Relaxed point defects in Mn5Sc3Ti4O16 (P2/m)

Each is one defect in a periodic cell, named by the atoms that it adds and removes. Nearby atoms may have rearranged, and its site needn't be the most stable one. Unless it was free, the lattice is the bulk crystal's, which may come from another functional.

One O vacancy (Mn10O31Sc6Ti8, net moment 4 μB), relaxed in r2SCAN:
55
Lattice="0.0393 0 -8.6864 6.2929 -5.9931 -8.6928 -12.5857 0 17.3855" pbc="T T T"
Ti 4.792 -4.562 -10.858
Mn 1.65 -2.995 -9.796
O 4.698 -4.566 -8.912
O 1.647 -4.573 -8.505
Ti 1.607 -4.548 -6.545
Ti 1.488 -1.402 -6.524
O 0.199 -3.022 -6.439
O 2.985 -3.017 -6.45
Mn -1.303 0 -5.56
O 1.603 -4.409 -4.517
O 1.598 -1.645 -4.47
Sc 0.034 -3.014 -4.337
O -1.543 -4.402 -4.178
O -1.512 -1.576 -4.19
O -2.91 -2.988 -2.262
O -0.153 -3.009 -2.236
Ti -1.5 -1.431 -2.165
O -0.112 0 -2.151
Ti -1.54 -4.548 -2.14
O -2.953 0 -2.117
Mn -4.643 -2.998 -1.104
O -1.616 -4.565 -0.185
O -1.594 -1.427 -0.219
Sc -3.107 0 0
O -4.684 -4.564 0.173
O -4.646 -1.42 0.188
Mn -1.581 -2.967 1.106
Ti -4.686 -1.446 2.148
O -3.241 0 2.113
Ti -4.804 -4.591 2.169
O -3.308 -2.976 2.243
O -6.101 0 2.183
O -6.094 -2.971 2.253
Mn -7.845 0 3.231
O -4.695 -4.348 4.223
O -4.69 -1.584 4.176
Sc -3.127 -2.982 4.317
Sc -6.259 -2.979 4.355
O -7.805 -4.417 4.503
O -7.836 -1.591 4.515
Mn -4.699 0 5.45
O -9.203 -3.005 6.431
O -6.446 -2.984 6.457
O -6.43 0 6.516
Ti -7.833 -1.446 6.553
O -9.276 0 6.579
O -7.909 -1.428 8.507
Sc -9.47 0 8.696
Mn -6.304 0 8.705
O -10.977 -1.43 8.866
Mn -12.538 0 8.866
Mn -7.874 -3.026 9.799
O -9.612 0 10.81
Sc -9.42 -3.011 13.01
Mn -11.027 0 14.097
